Relaxed structures from a DFT study of the etch step (*O)3Si(OH) + H2O(g) + NH3(g) → (*O)2Si(OH)2 + *OH + NH3(g) (H2O breaking the Si-O back bond, with NH3 as the proton's relay) on α-cristobalite SiO2(101) with 4.9 single silanols per nm²

They can include metastable forms, forms that only their symmetry keeps from distorting, and reference structures, such as a clean host or a free molecule. Many lattices were held, and may come from another functional. Learned potentials proposed many of the starting structures, and made any amorphous part.

A slab (18 H, 65 O and 32 Si atoms), relaxed in r2SCAN+rVV10 with the first 40 atoms held:
115
Lattice="12.8567 0 0 -2.0524 12.6918 0 0 0 25" pbc="T T F"
H 7.08 2.814 6
H 3.353 5.987 6
H -0.375 9.16 6
H 8.755 12.333 6
H 1.73 0.184 6.474
H 10.859 3.357 6.474
H 7.132 6.53 6.474
H 3.405 9.703 6.474
O 5.86 1.102 7.332
O 2.133 4.275 7.332
O 11.262 7.448 7.332
O 7.535 10.621 7.332
Si 6.589 2.542 7.355
Si 2.862 5.715 7.355
Si -0.866 8.888 7.355
Si 8.264 12.061 7.355
Si 2.254 0.295 7.843
O 9.267 0.518 7.774
Si 11.383 3.467 7.843
O 5.539 3.691 7.774
Si 7.656 6.64 7.843
O 1.812 6.864 7.774
Si 3.929 9.813 7.843
O 10.941 10.037 7.774
O 0 2.816 7.898
O 9.129 5.989 7.898
O 5.402 9.162 7.898
O 1.675 12.335 7.898
Si 5.232 0.017 8.345
O 2.383 1.84 8.29
Si 1.505 3.19 8.345
O 11.512 5.013 8.29
Si 10.634 6.363 8.345
O 7.785 8.186 8.29
Si 6.907 9.536 8.345
O 4.058 11.358 8.29
O 7.806 2.577 8.414
O 4.078 5.75 8.414
O 0.351 8.923 8.414
O 9.481 12.096 8.414
Si 9.109 1.72 8.842
O 10.411 2.671 8.851
Si 5.377 4.892 8.855
O 6.68 5.845 8.862
Si 1.647 8.061 8.855
O 2.955 9.013 8.87
Si 10.772 11.241 8.854
O -0.769 12.182 8.866
O 1.586 3.879 9.795
O 10.703 7.028 9.809
O 6.874 10.161 9.838
O 5.284 0.569 9.872
O 1.42 7.461 10.34
O 8.973 1.165 10.358
O 5.195 4.312 10.359
O 10.474 10.742 10.36
O 0.19 2.171 11.177
Si 0.947 3.599 11.237
O 8.917 5.723 11.229
Si 9.992 6.928 11.242
O 5.583 8.35 11.241
O 1.711 11.569 11.227
Si 4.606 0.259 11.308
Si 6.234 9.842 11.284
O 9.186 8.276 11.546
O 3.609 1.495 11.622
O -0.123 4.752 11.577
O 9.766 3.331 11.696
O 5.109 10.919 11.696
Si 9.552 1.728 11.763
Si 5.695 4.447 11.895
Si 1.873 7.645 11.884
Si 10.992 10.953 11.878
O -0.45 10.203 11.986
O 7.211 3.889 12.076
O 3.374 7.079 12.075
O 10.913 0.987 12.192
Si 8.727 4.464 12.221
O 2.139 3.605 12.333
O 1.883 9.188 12.314
O -1.645 12.506 12.259
Si 12.499 1.224 12.376
O 5.72 5.985 12.379
O 11.124 6.714 12.379
Si 4.924 7.386 12.368
O 7.378 9.951 12.415
Si 1.07 10.58 12.355
O 5.698 0.162 12.522
Si 3.386 2.648 12.732
Si -0.416 5.841 12.733
H 7.602 1.818 12.844
O 4.723 3.557 12.836
O 0.866 6.817 12.847
Si 8.766 9.23 12.78
O 9.938 10.33 12.935
O 8.486 1.442 12.955
Si 4.564 11.605 13.074
O -0.071 1.959 13.804
O 9.009 4.861 13.765
O 5.028 8.123 13.827
O 1.081 11.318 13.807
H 8.31 0.054 13.892
O 3.597 10.592 13.905
H 9.937 4.867 14.049
H 0.844 1.904 14.127
O 2.951 1.952 14.143
O -0.801 5.08 14.122
O 8.446 8.404 14.14
H 3.956 9.7 14.058
O 5.689 11.998 14.143
H 3.177 1.016 14.243
H -0.461 4.181 14.239
H 5.912 8.22 14.207
H 1.927 11.118 14.252
H 9.053 7.725 14.447
